Relaxed structures from a DFT study of interstitial H near the interface of SiO2 on Si(110)

They can include metastable forms and reference structures, such as a clean host or a free molecule. Learned potentials proposed many of the starting structures, and made any amorphous part.

A periodic cell (H13O146Si304, net moment 1 μB), relaxed in HSE06:
463
Lattice="10.8886 11.5491 0 -10.8886 11.5491 0 -0.1241 0.8352 31.0585" pbc="T T T"
Si 1.581 4.125 0.497
Si 7.997 13.707 0.537
Si 1.532 15.644 0.54
Si -2.92 6.075 0.64
Si -9.308 11.833 0.597
Si 1.513 11.864 0.633
Si -2.956 13.718 0.643
Si -2.918 17.634 0.65
Si 2.906 6.065 0.664
Si 1.453 7.9 0.695
Si -8.105 9.839 0.699
Si 2.736 9.871 0.737
Si 2.878 17.593 0.691
Si 1.454 19.448 0.688
Si -2.823 9.926 0.816
Si 8.078 9.937 0.816
Si -4.256 11.766 0.844
Si 6.663 11.785 0.843
Si 2.918 13.75 0.777
Si -7.955 13.756 0.764
Si -4.193 8.027 0.869
Si 6.706 8.044 0.873
Si -4.208 15.691 0.867
Si 6.721 15.661 0.872
Si -1.092 2.204 2.019
Si 0.111 4.168 2.382
Si -1.362 6.035 2.449
Si -1.379 13.753 2.447
Si 0.034 15.669 2.44
Si 0.099 0.258 2.455
Si 0.016 11.849 2.505
Si -1.361 17.595 2.46
Si -0.001 7.957 2.563
Si -1.342 9.908 2.625
Si 0 19.516 2.559
Si -1.334 21.473 2.621
Si 4.077 6.041 2.705
Si -6.881 9.877 2.71
Si 4.01 9.889 2.716
Si 4.089 17.576 2.707
Si -5.497 7.984 2.788
Si 5.389 7.994 2.784
Si -5.536 11.798 2.775
Si 5.36 11.811 2.768
Si -6.823 13.758 2.793
Si 4.056 13.755 2.802
Si -5.48 15.673 2.798
Si 5.421 15.65 2.794
H 8.793 13.781 3.391
Si 1.288 4.121 4.473
Si -2.69 6.033 4.467
Si 1.301 7.963 4.539
Si -9.59 11.842 4.514
Si 1.295 11.829 4.516
Si -2.7 13.746 4.458
Si 1.289 15.678 4.479
Si -2.696 17.594 4.464
Si 1.303 19.515 4.536
Si 2.655 6.042 4.56
Si -4.052 7.963 4.608
Si 6.835 7.975 4.606
Si -8.252 9.901 4.588
Si -2.704 9.898 4.56
Si 2.639 9.897 4.594
Si 8.191 9.906 4.563
Si -4.065 11.819 4.584
Si 6.753 11.769 4.639
Si -8.243 13.759 4.618
Si 2.633 13.755 4.626
Si -4.046 15.673 4.609
Si 2.659 17.592 4.561
Si 6.771 15.719 4.67
Si 7.966 13.741 4.817
Si -0.04 4.127 6.429
Si -1.392 6.049 6.436
Si -1.388 13.745 6.423
Si -0.04 15.676 6.428
Si -1.391 17.601 6.432
Si -0.033 0.271 6.463
Si -1.378 2.195 6.54
Si 4.057 6.042 6.462
Si -5.466 7.97 6.496
Si -0.034 7.967 6.477
Si 5.422 7.97 6.496
Si -6.832 9.901 6.475
Si -1.382 9.895 6.494
Si 4.024 9.877 6.504
Si -5.464 11.827 6.481
Si -0.035 11.822 6.46
Si 5.376 11.799 6.524
Si -6.829 13.754 6.494
Si 4.045 13.753 6.505
Si -5.456 15.673 6.494
Si 5.381 15.701 6.539
Si 4.023 17.615 6.488
Si -0.032 19.518 6.475
Si -1.382 21.445 6.498
Si 1.335 4.123 8.356
Si 2.702 6.044 8.388
Si -2.763 6.05 8.364
Si -4.122 7.973 8.423
Si 1.331 7.959 8.401
Si 6.767 7.972 8.423
Si -8.184 9.898 8.408
Si -2.76 9.895 8.4
Si 2.681 9.883 8.428
Si 8.126 9.895 8.405
Si -9.545 11.822 8.382
Si -4.116 11.823 8.403
Si 1.336 11.82 8.383
Si 6.766 11.819 8.418
Si -8.19 13.75 8.405
Si -2.756 13.747 8.352
Si 2.688 13.749 8.414
Si 8.125 13.747 8.426
Si -4.112 15.673 8.412
Si 1.328 15.675 8.359
Si 6.768 15.676 8.428
Si -2.759 17.601 8.359
Si 2.679 17.608 8.406
Si 1.331 19.532 8.4
Si -1.39 2.196 10.325
Si -0.034 4.125 10.281
Si -1.396 6.049 10.281
Si 4.056 6.048 10.314
Si -0.03 7.965 10.322
Si -6.834 9.896 10.34
Si -1.386 9.892 10.309
Si 4.05 9.892 10.348
Si -10.917 11.82 10.306
Si -5.476 11.821 10.322
Si -0.032 11.818 10.302
Si 5.407 11.818 10.335
Si -6.836 13.747 10.325
Si -1.391 13.745 10.273
Si 4.049 13.746 10.33
Si -5.475 15.671 10.328
Si -0.037 15.676 10.278
Si 5.407 15.674 10.34
Si -1.392 17.605 10.276
Si 4.051 17.601 10.319
Si -0.03 19.529 10.321
Si -1.39 21.448 10.315
Si -5.474 7.974 10.351
Si 5.414 7.973 10.351
Si 1.327 4.131 12.204
Si -2.752 6.051 12.204
Si 2.693 6.051 12.227
Si -2.737 9.893 12.233
Si 8.149 9.897 12.238
Si -9.562 11.812 12.234
Si -4.105 11.809 12.229
Si 1.324 11.811 12.232
Si 6.78 11.81 12.242
Si -8.215 13.745 12.228
Si -2.754 13.743 12.193
Si 2.67 13.744 12.231
Si 8.131 13.743 12.231
Si -4.106 15.675 12.235
Si 1.324 15.68 12.203
Si 6.779 15.674 12.246
Si -2.749 17.603 12.2
Si 2.689 17.602 12.23
Si -4.108 7.981 12.273
Si 1.329 7.972 12.255
Si 6.781 7.983 12.274
Si -8.194 9.898 12.267
Si 2.691 9.895 12.272
Si 1.33 19.527 12.254
Si -1.37 2.19 14.114
Si -0.032 4.123 14.124
Si -1.393 6.058 14.115
Si 4.079 6.068 14.129
Si -5.474 11.82 14.141
Si 5.409 11.819 14.15
Si -6.823 13.731 14.116
Si -1.37 13.739 14.087
Si 4.062 13.73 14.12
Si -5.484 15.661 14.143
Si -0.033 15.672 14.121
Si 5.399 15.661 14.149
Si -1.392 17.609 14.113
Si 4.075 17.618 14.131
Si -5.477 7.992 14.204
Si -0.026 7.972 14.187
Si 5.413 7.992 14.206
Si -6.854 9.901 14.215
Si -1.394 9.887 14.165
Si 4.032 9.899 14.22
Si -0.029 11.812 14.157
Si -0.026 19.524 14.187
Si -1.394 21.438 14.168
Si -0.027 23.362 14.161
Si 1.459 4.105 15.948
Si 1.456 15.654 15.948
Si -2.822 6.051 15.975
Si 2.712 6.066 16.025
Si -2.817 9.901 16.044
Si 8.071 9.902 16.046
Si -4.105 11.852 16.045
Si -2.68 13.748 16.015
Si 8.204 13.746 16.036
Si -4.102 15.64 16.04
Si 6.783 15.64 16.042
Si -2.818 17.6 15.976
Si 2.709 17.616 16.025
Si -9.564 11.846 16.094
Si 1.321 11.845 16.092
Si 6.78 11.85 16.053
Si -8.12 13.713 16.054
Si 2.764 13.712 16.057
Si -4.189 7.984 16.185
Si 1.292 7.963 16.152
Si 6.701 7.983 16.188
Si -8.226 9.896 16.162
Si 2.66 9.894 16.166
Si 1.292 19.515 16.151
Si 0.171 4.193 17.846
Si -1.393 5.935 17.792
Si -1.389 17.484 17.794
Si -1.255 2.33 17.926
Si -1.478 9.964 17.947
Si -1.252 13.879 17.912
Si 0.175 15.742 17.851
Si -1.475 21.515 17.946
Si 4.032 5.974 17.959
Si -0.221 7.96 17.997
Si -5.434 11.792 17.985
Si -0.052 11.82 18.023
Si 5.451 11.79 17.993
Si -6.766 13.727 17.991
Si 4.119 13.725 17.994
Si -5.429 15.651 17.992
Si 5.454 15.651 17.99
Si 4.029 17.524 17.959
Si -0.219 19.511 17.997
Si -0.048 23.372 18.026
Si -5.615 7.935 18.15
Si -6.904 9.973 18.144
Si 3.981 9.972 18.149
Si 5.275 7.935 18.153
O -2.306 5.507 19.103
O -2.294 14.306 19.118
O 8.606 14.31 19.143
O -2.304 17.055 19.104
H -7.668 13.736 19.18
H 3.218 13.737 19.183
O 0.993 4.339 19.282
O 3.104 5.912 19.311
O -2.356 10.104 19.34
O 8.536 10.107 19.338
O -4.47 11.7 19.315
O 6.416 11.697 19.323
O 0.998 15.885 19.287
O 3.103 17.465 19.313
O -10.031 11.611 19.383
O 0.855 11.61 19.381
O -4.516 15.67 19.371
O 6.371 15.666 19.365
O -7.762 10.294 19.526
O 3.121 10.291 19.531
O -4.814 7.672 19.583
O 6.078 7.673 19.585
Si -2.938 4.138 19.695
Si -2.933 15.682 19.69
Si 1.902 5.321 20.2
Si -3.464 10.848 20.243
Si 7.429 10.848 20.245
Si 1.904 16.873 20.204
Si 0.282 7.919 20.279
Si -9.124 10.665 20.337
Si 1.758 10.664 20.338
Si 0.285 19.472 20.279
O 1.053 9.269 20.73
O 1.062 20.818 20.73
O 1.047 6.567 20.765
O 1.044 18.117 20.766
H -1.036 7.933 20.937
H -1.033 19.492 20.937
Si -4.783 8.184 21.11
Si 6.114 8.182 21.113
O -4.23 9.701 21.084
O 6.672 9.697 21.089
O -2.594 15.672 21.244
O -2.625 4.146 21.253
O -2.817 11.891 21.291
O 8.08 11.892 21.291
O 2.482 4.502 21.451
O 2.49 16.065 21.461
O -8.941 11.462 21.718
O 1.936 11.461 21.721
O -6.259 8.217 21.785
O 4.638 8.223 21.789
O -3.906 7.209 22.08
O -3.901 18.752 22.082
O 3.067 13.648 22.348
O -5.952 15.518 22.344
O -7.805 13.644 22.362
O 4.94 15.508 22.357
Si -7.545 15.23 22.513
Si 3.345 15.229 22.519
Si -2.174 4.601 22.711
Si -2.166 16.143 22.705
O -1.71 6.158 22.793
Si -3.199 12.378 22.784
Si 7.702 12.375 22.786
O -4.286 13.562 22.788
O 6.61 13.554 22.793
O -1.701 17.7 22.782
Si -8.816 12.521 22.928
Si 2.063 12.525 22.926
O -0.937 3.709 23.209
O -0.939 15.256 23.233
Si -2.789 7.274 23.269
Si -2.78 18.811 23.269
O 0.7 1.685 23.404
Si -6.438 8.334 23.39
Si 4.461 8.342 23.394
O -2.472 8.866 23.429
O 0.689 13.228 23.412
Si -4.814 14.966 23.369
Si 6.078 14.954 23.38
O -2.457 20.401 23.431
O -3.53 4.375 23.587
O -3.883 11.159 23.558
O 7.026 11.151 23.558
O -1.869 12.815 23.561
O 9.032 12.817 23.559
O -3.533 15.934 23.566
O -7.673 9.282 23.758
O 3.235 9.301 23.764
Si -0.681 2.291 23.946
O 2.932 4.049 24.043
O 4.115 6.876 24.002
O -5.061 8.913 24.027
O 5.845 8.907 24.03
Si -0.691 13.831 23.96
O 4.117 18.414 24
O 2.934 15.581 24.054
Si -3.658 9.71 24.183
Si 7.249 9.701 24.183
O -8.217 11.771 24.235
O 2.674 11.784 24.232
H 0.399 9.19 24.626
O 0.805 10.056 24.61
H 0.388 20.734 24.623
O 0.796 21.599 24.617
Si -8.498 10.26 24.75
Si 2.398 10.273 24.749
O -3.048 6.86 24.834
O -5.547 14.836 24.816
O 5.342 14.811 24.824
O -3.036 18.391 24.834
Si 3.896 15.333 25.342
Si -6.996 15.353 25.332
O -0.753 2.556 25.55
Si 3.605 6.708 25.533
Si 3.614 18.24 25.532
O 2.005 6.975 25.634
O -0.77 14.079 25.567
O 2.013 18.498 25.639
O -3.282 9.925 25.737
O 7.632 9.919 25.736
O -0.593 7.193 25.927
O -0.582 18.693 25.92
O -1.785 4.911 26.111
O 3.992 5.238 26.084
Si -2.067 6.5 26.074
O -1.808 16.426 26.123
O 4.006 16.772 26.085
Si -2.062 18.02 26.075
O -8.006 10.018 26.278
O 2.884 10.037 26.281
H -4.187 12.255 26.286
H 6.74 12.261 26.263
O -7.621 14.232 26.296
O 3.268 14.221 26.314
O -6.516 7.834 26.369
O 4.367 7.849 26.372
Si -1.421 3.457 26.715
Si 0.813 7.039 26.72
Si -1.414 14.986 26.742
Si 0.821 18.571 26.723
Si -4.098 10.881 26.773
Si 6.812 10.888 26.758
O 5.339 10.288 26.912
Si 4.099 9.294 27.048
O -5.563 10.268 26.953
Si -6.802 9.27 27.058
O 8.104 14.375 27.331
O -2.752 7.045 27.427
O -2.743 14.355 27.426
O -2.73 18.577 27.432
O 0.88 5.736 27.639
O -9.493 12.832 27.578
O 1.373 12.84 27.593
O 1.036 8.28 27.716
Si -8.228 13.82 27.72
Si 2.652 13.809 27.736
O 0.904 17.295 27.678
O 1.025 19.834 27.692
O -0.425 3.584 27.991
O -0.395 15.134 27.992
O -3.385 10.843 28.221
O 7.511 10.854 28.213
O -1.009 12.005 28.376
O 9.893 12.007 28.366
O 2.17 3.614 28.482
O -1.18 9.407 28.524
O 2.186 15.16 28.502
O -1.179 20.96 28.525
Si 0.795 4.453 28.589
O -7.014 8.899 28.622
O 3.91 8.943 28.618
O -7.13 13.043 28.622
O 3.727 13.009 28.646
Si 0.812 16 28.611
O -3.552 4.955 28.665
Si 7.396 14.909 28.687
O -3.521 16.508 28.718
Si -3.483 6.548 28.772
Si -10.317 12.097 28.753
Si 0.555 12.102 28.77
O 5.874 14.4 28.781
Si -3.425 14.913 28.786
Si -3.456 18.104 28.788
O -4.986 7.142 28.86
Si 0.38 9.166 28.876
O 1.132 10.598 28.937
Si -1.945 10.783 28.896
Si 8.951 10.793 28.892
O -4.938 14.381 28.862
O -4.952 18.72 28.859
Si 0.382 20.712 28.866
O 1.142 22.14 28.92
Si -6.126 7.993 29.634
Si 4.799 8.035 29.624
Si -6.069 13.609 29.697
Si 4.802 13.612 29.687
O 8.24 14.43 29.985
O 0.593 4.879 30.135
O -2.607 6.952 30.086
O -2.58 14.486 30.112
O -2.586 18.523 30.102
O -10.168 12.845 30.181
O 0.689 12.857 30.198
O 0.58 16.404 30.159
O 0.495 8.507 30.342
O 0.507 20.048 30.329
O 3.8 7.05 30.428
O 3.762 18.553 30.439
O -2.055 10.865 30.498
O 8.839 10.877 30.493
O 5.557 9.024 30.646
H -7.267 10.62 30.638
O -5.36 12.446 30.564
O 5.57 12.486 30.551
O -5.358 8.978 30.653
H 3.559 10.71 30.658
O -6.86 14.596 30.702
O 4.009 14.582 30.709
H -5.292 16.587 30.796
H 5.622 16.552 30.811

A periodic cell (H13O146Si304, charge -1), relaxed in HSE06:
463
Lattice="10.8886 11.5491 0 -10.8886 11.5491 0 -0.1241 0.8352 31.0585" pbc="T T T"
Si 1.54 4.098 0.545
Si 1.531 15.646 0.549
Si -9.364 11.853 0.637
Si 1.511 11.864 0.646
Si 7.94 13.728 0.633
Si 2.875 6.048 0.69
Si -2.932 6.074 0.66
Si 1.436 7.893 0.696
Si -8.14 9.862 0.73
Si 2.72 9.86 0.737
Si -2.958 13.717 0.657
Si -2.926 17.639 0.661
Si 2.88 17.594 0.705
Si 1.452 19.448 0.702
Si -2.829 9.928 0.827
Si 8.068 9.937 0.829
Si -7.971 13.745 0.786
Si 2.913 13.753 0.794
Si -4.2 8.03 0.88
Si 6.69 8.044 0.88
Si -4.26 11.768 0.859
Si 6.634 11.778 0.861
Si -4.21 15.69 0.876
Si 6.665 15.682 0.881
Si -1.347 2.221 2.382
Si 0.039 4.135 2.428
Si 0.032 15.671 2.446
Si 0.021 0.309 2.491
Si -1.375 6.041 2.472
Si 0.013 11.848 2.513
Si -1.378 13.753 2.455
Si -1.364 17.595 2.466
Si -0.012 7.956 2.567
Si -1.344 9.91 2.632
Si -0.008 19.518 2.563
Si -1.341 21.472 2.632
Si 4.072 6.041 2.713
Si -6.887 9.876 2.721
Si 3.99 9.877 2.713
Si 4.095 17.567 2.718
Si -5.503 7.985 2.797
Si 5.383 7.991 2.796
Si -5.543 11.797 2.786
Si 5.324 11.798 2.774
Si -6.829 13.758 2.806
Si 4.065 13.772 2.805
Si -5.486 15.671 2.804
Si 5.447 15.661 2.85
Si 1.282 4.125 4.481
Si -2.723 5.991 4.469
Si 1.296 7.963 4.542
Si -9.605 11.839 4.513
Si 1.299 11.833 4.519
H 9.368 12.1 4.461
Si 8.404 13.449 4.465
Si -2.703 13.74 4.463
Si 1.294 15.68 4.481
Si -2.702 17.585 4.467
Si 1.303 19.517 4.539
Si 2.65 6.04 4.567
Si -4.045 7.945 4.609
Si 6.843 7.968 4.609
Si -8.256 9.908 4.596
Si -2.708 9.888 4.564
Si 2.633 9.894 4.597
Si 8.176 9.912 4.558
Si -4.064 11.812 4.589
Si 6.762 11.782 4.597
Si -8.254 13.754 4.626
Si 2.64 13.758 4.626
Si 6.946 15.523 4.614
Si -4.047 15.665 4.612
Si 2.662 17.596 4.564
Si -0.033 4.145 6.445
Si -1.397 6.055 6.423
Si -1.385 13.748 6.424
Si -0.038 15.68 6.427
Si -1.387 17.605 6.429
Si -0.039 0.291 6.456
Si -1.367 2.223 6.497
Si 4.059 6.044 6.464
Si -5.462 7.963 6.49
Si -0.039 7.968 6.477
Si 5.426 7.967 6.491
Si -6.829 9.892 6.476
Si -1.379 9.899 6.493
Si 4.048 9.89 6.488
Si -5.465 11.823 6.483
Si -0.033 11.826 6.46
Si 5.393 11.823 6.494
Si -6.831 13.751 6.496
Si 4.062 13.767 6.499
Si -5.458 15.67 6.495
Si 5.468 15.666 6.451
Si 4.074 17.575 6.459
Si -0.036 19.529 6.474
Si -1.382 21.461 6.484
Si 1.349 4.129 8.358
Si -2.758 6.047 8.355
Si 2.711 6.048 8.392
Si -4.117 7.97 8.418
Si 1.341 7.965 8.391
Si 6.772 7.978 8.418
Si -8.175 9.895 8.41
Si -2.758 9.895 8.399
Si 2.698 9.889 8.412
Si 8.134 9.9 8.393
Si -9.54 11.813 8.37
Si -4.113 11.823 8.402
Si 1.348 11.824 8.376
Si 6.774 11.828 8.398
Si -8.189 13.744 8.407
Si -2.754 13.748 8.351
Si 2.7 13.755 8.404
Si 8.128 13.763 8.383
Si -4.109 15.675 8.41
Si 1.338 15.677 8.353
Si 6.764 15.677 8.405
Si -2.756 17.604 8.355
Si 2.71 17.595 8.377
Si 1.351 19.52 8.383
Si -1.385 2.194 10.287
Si -0.028 4.125 10.273
Si -1.389 6.05 10.271
Si 4.066 6.054 10.314
Si -5.466 7.972 10.348
Si -0.021 7.968 10.314
Si 5.423 7.978 10.348
Si -6.825 9.893 10.34
Si -1.379 9.893 10.304
Si 4.059 9.898 10.338
Si -10.907 11.82 10.294
Si -5.473 11.822 10.322
Si -0.023 11.82 10.294
Si 5.417 11.823 10.318
Si -6.831 13.749 10.323
Si -1.383 13.747 10.268
Si 4.056 13.749 10.323
Si -5.47 15.674 10.326
Si -0.03 15.679 10.271
Si 5.413 15.677 10.324
Si -1.386 17.607 10.271
Si 4.056 17.6 10.31
Si -0.016 19.526 10.307
Si -1.379 21.447 10.302
Si 1.33 4.131 12.198
Si -2.743 6.051 12.197
Si 2.698 6.052 12.223
Si 1.336 7.975 12.248
Si -2.73 9.894 12.228
Si 8.161 9.898 12.228
Si -9.559 11.813 12.228
Si -4.098 11.81 12.226
Si 1.33 11.813 12.226
Si 6.789 11.811 12.227
Si -8.211 13.745 12.225
Si -2.747 13.744 12.189
Si 2.677 13.746 12.224
Si 8.142 13.743 12.203
Si -4.098 15.677 12.231
Si 1.33 15.682 12.197
Si 6.787 15.673 12.23
Si -2.742 17.606 12.195
Si 2.695 17.604 12.222
Si 1.334 19.527 12.247
Si -4.099 7.98 12.27
Si 6.79 7.986 12.271
Si -8.189 9.899 12.264
Si 2.698 9.898 12.264
Si -1.366 2.191 14.097
Si -0.026 4.123 14.119
Si -1.387 6.059 14.111
Si 4.083 6.069 14.125
Si -5.469 11.82 14.138
Si 5.418 11.82 14.138
Si -6.818 13.731 14.113
Si -1.365 13.74 14.085
Si 4.069 13.731 14.113
Si -5.479 15.662 14.138
Si -0.027 15.674 14.116
Si 5.408 15.662 14.137
Si -1.387 17.61 14.11
Si 4.082 17.618 14.123
Si -5.47 7.993 14.201
Si -0.019 7.973 14.181
Si 5.418 7.994 14.201
Si -6.849 9.901 14.212
Si -1.389 9.888 14.162
Si 4.038 9.901 14.213
Si -0.023 11.813 14.152
Si -0.02 19.525 14.181
Si -1.389 21.439 14.163
Si -0.021 23.364 14.156
Si 1.463 4.105 15.944
Si 1.463 15.654 15.942
Si -2.817 6.052 15.973
Si 2.717 6.066 16.021
Si -2.813 9.902 16.041
Si 8.075 9.903 16.042
Si -4.102 11.852 16.044
Si 6.785 11.852 16.046
Si -2.677 13.748 16.012
Si 8.209 13.747 16.021
Si -4.099 15.641 16.036
Si 6.788 15.641 16.035
Si -2.816 17.602 15.972
Si 2.716 17.616 16.02
Si 1.298 7.965 16.146
Si -9.56 11.847 16.091
Si 1.327 11.847 16.088
Si -8.114 13.713 16.052
Si 2.772 13.713 16.051
Si 1.298 19.515 16.146
Si -4.186 7.984 16.186
Si 6.703 7.985 16.186
Si -8.22 9.896 16.162
Si 2.667 9.896 16.161
Si 0.176 4.193 17.841
Si -1.388 5.935 17.789
Si 0.177 15.743 17.84
Si -1.387 17.485 17.788
Si -1.251 2.33 17.914
Si -1.473 9.966 17.943
Si -1.25 13.88 17.907
Si -1.474 21.516 17.943
Si 4.035 5.973 17.956
Si -0.216 7.961 17.99
Si -5.43 11.791 17.985
Si -0.046 11.822 18.018
Si 5.456 11.79 17.986
Si -6.76 13.727 17.99
Si 4.126 13.727 17.989
Si -5.424 15.652 17.988
Si 5.463 15.652 17.985
Si 4.034 17.523 17.955
Si -0.216 19.512 17.99
Si -0.045 23.372 18.021
Si -6.904 9.975 18.147
Si 3.983 9.975 18.147
Si -5.612 7.935 18.153
Si 5.276 7.935 18.152
O -2.295 5.507 19.106
O -2.286 14.307 19.12
O 8.609 14.309 19.133
O -2.295 17.056 19.103
H -7.659 13.738 19.18
H 3.227 13.739 19.18
O 0.995 4.337 19.28
O 3.108 5.908 19.311
O -2.348 10.105 19.34
O 8.54 10.106 19.34
O -4.466 11.696 19.318
O 6.419 11.694 19.319
O 0.996 15.885 19.28
O 3.108 17.457 19.31
O -10.032 11.614 19.383
O 0.856 11.614 19.38
O -4.509 15.671 19.368
O 6.379 15.67 19.363
O -7.762 10.3 19.53
O 3.124 10.299 19.531
O -4.816 7.668 19.59
O 6.072 7.669 19.589
Si -2.929 4.136 19.692
Si -2.927 15.684 19.688
Si 1.902 5.322 20.197
Si -3.458 10.845 20.243
Si 7.429 10.845 20.243
Si 1.903 16.87 20.197
Si 0.282 7.921 20.272
Si -9.128 10.667 20.337
Si 1.758 10.667 20.336
Si 0.284 19.47 20.272
O 1.056 9.269 20.724
O 1.06 20.818 20.725
O 1.047 6.569 20.76
O 1.048 18.118 20.759
H -1.036 7.938 20.933
H -1.033 19.486 20.933
Si -4.78 8.182 21.116
Si 6.109 8.18 21.115
O -4.219 9.696 21.085
O 6.67 9.694 21.086
O -2.61 4.134 21.249
O -2.594 15.675 21.244
O -2.812 11.888 21.293
O 8.074 11.889 21.293
O 2.478 4.507 21.454
O 2.48 16.058 21.455
O -8.957 11.461 21.724
O 1.928 11.46 21.723
O -6.256 8.224 21.793
O 4.633 8.223 21.793
O -3.908 7.206 22.089
O -3.907 18.752 22.087
O -5.959 15.506 22.343
O 4.929 15.505 22.349
O -7.827 13.645 22.359
O 3.058 13.645 22.355
Si -7.554 15.228 22.514
Si 3.334 15.227 22.516
Si -2.178 4.594 22.712
Si -2.172 16.142 22.707
O -1.713 6.151 22.796
Si -3.199 12.372 22.786
Si 7.689 12.371 22.787
O -4.29 13.554 22.786
O 6.598 13.551 22.791
O -1.709 17.7 22.79
Si -8.832 12.52 22.933
Si 2.055 12.52 22.932
O -0.949 3.703 23.23
O -0.946 15.254 23.237
Si -2.791 7.264 23.28
Si -2.789 18.81 23.277
O 0.684 1.679 23.419
Si -6.439 8.338 23.397
Si 4.451 8.338 23.397
O -2.471 8.856 23.443
O 0.682 13.226 23.421
Si -4.821 14.957 23.367
Si 6.066 14.953 23.374
O -2.469 20.401 23.439
O -3.544 4.376 23.574
O 7.008 11.147 23.555
O -3.883 11.15 23.555
O -1.875 12.813 23.568
O 9.016 12.811 23.566
O -3.542 15.928 23.564
O -7.668 9.293 23.764
O 3.224 9.296 23.765
Si -0.698 2.282 23.965
O 2.928 4.045 24.047
O 4.101 6.871 24.003
O -5.059 8.907 24.038
O 5.833 8.902 24.037
Si -0.699 13.831 23.969
O 2.924 15.588 24.049
O 4.104 18.419 24.002
Si -3.657 9.705 24.192
Si 7.236 9.701 24.189
O -8.223 11.775 24.238
O 2.667 11.777 24.236
O 0.8 10.052 24.621
O 0.797 21.6 24.619
H 0.392 9.188 24.659
H 0.388 20.736 24.653
O -3.05 6.844 24.843
Si -8.498 10.265 24.757
Si 2.394 10.267 24.758
O -5.553 14.823 24.814
O 5.329 14.816 24.819
O -3.046 18.388 24.84
Si -6.999 15.343 25.335
Si 3.883 15.339 25.339
Si 3.599 6.698 25.536
Si 3.599 18.245 25.535
O -0.78 2.538 25.569
O 1.998 6.957 25.648
O -0.781 14.082 25.573
O 1.998 18.505 25.642
O -3.279 9.931 25.743
O 7.616 9.924 25.74
O -0.599 7.157 25.936
O -0.597 18.697 25.935
O -1.815 4.885 26.132
O 3.996 5.23 26.083
Si -2.079 6.477 26.091
O -1.82 16.427 26.135
O 3.992 16.776 26.082
Si -2.077 18.021 26.089
O -8.006 10.024 26.285
O 2.887 10.03 26.286
H -4.2 12.257 26.278
H 6.702 12.254 26.271
O -7.626 14.227 26.299
O 3.253 14.225 26.305
O -6.527 7.837 26.37
O 4.363 7.84 26.37
Si -1.426 3.441 26.748
Si 0.807 7.032 26.736
Si 0.81 18.578 26.734
Si -4.101 10.887 26.777
Si 6.798 10.885 26.772
Si -1.422 14.988 26.754
O 5.335 10.265 26.948
O -5.561 10.263 26.955
Si -6.804 9.272 27.067
Si 4.091 9.276 27.064
O -2.759 7.036 27.439
O -2.748 14.352 27.439
O 8.127 14.356 27.416
O -2.757 18.581 27.438
O -9.494 12.837 27.592
O 1.382 12.841 27.605
O 0.886 5.754 27.687
O 1.017 8.299 27.698
Si -8.226 13.821 27.732
Si 2.657 13.818 27.739
O 0.896 17.3 27.684
O 1.017 19.844 27.696
O -0.402 3.585 27.993
O -0.395 15.136 27.996
O -3.386 10.866 28.221
O 7.513 10.862 28.216
O -1.008 12.015 28.383
O 9.893 12.011 28.374
O 2.185 3.623 28.488
O -1.19 9.419 28.527
O 2.187 15.169 28.499
O -1.182 20.966 28.538
Si 0.805 4.453 28.615
O -7.014 8.9 28.628
O 3.883 8.907 28.625
O -7.124 13.043 28.624
O 3.753 13.03 28.629
Si 0.81 16.005 28.618
O -3.528 4.955 28.705
O -3.509 16.505 28.725
Si -3.482 6.549 28.796
Si -10.319 12.105 28.77
Si 0.557 12.108 28.782
Si -3.428 14.911 28.802
Si 7.438 14.909 28.778
Si -3.473 18.101 28.801
O -4.989 7.14 28.869
Si 0.37 9.171 28.877
O 1.126 10.601 28.943
Si -1.949 10.798 28.904
Si 8.948 10.799 28.904
O -4.947 14.393 28.879
O 5.917 14.396 28.856
O -4.98 18.691 28.873
Si 0.38 20.718 28.879
O 1.139 22.147 28.932
Si -6.129 7.993 29.645
Si 4.768 8.002 29.643
Si -6.077 13.613 29.713
Si 4.806 13.608 29.711
O -2.611 6.971 30.105
O -2.582 14.479 30.124
O 8.284 14.469 30.091
O -2.602 18.532 30.107
O 0.582 4.851 30.162
O -10.176 12.861 30.19
O 0.691 12.863 30.206
O 0.578 16.407 30.164
O 0.49 8.495 30.333
O 0.511 20.047 30.336
O 3.762 7.017 30.44
O 3.753 18.557 30.441
O -2.064 10.877 30.504
O 8.826 10.888 30.501
O -5.359 12.451 30.573
O 5.54 12.456 30.567
O -5.365 8.983 30.66
O 5.528 8.995 30.657
H -7.314 10.674 30.656
H 3.542 10.702 30.657
O -6.882 14.589 30.714
O 3.993 14.575 30.715
H -5.292 16.578 30.803
H 5.576 16.585 30.813
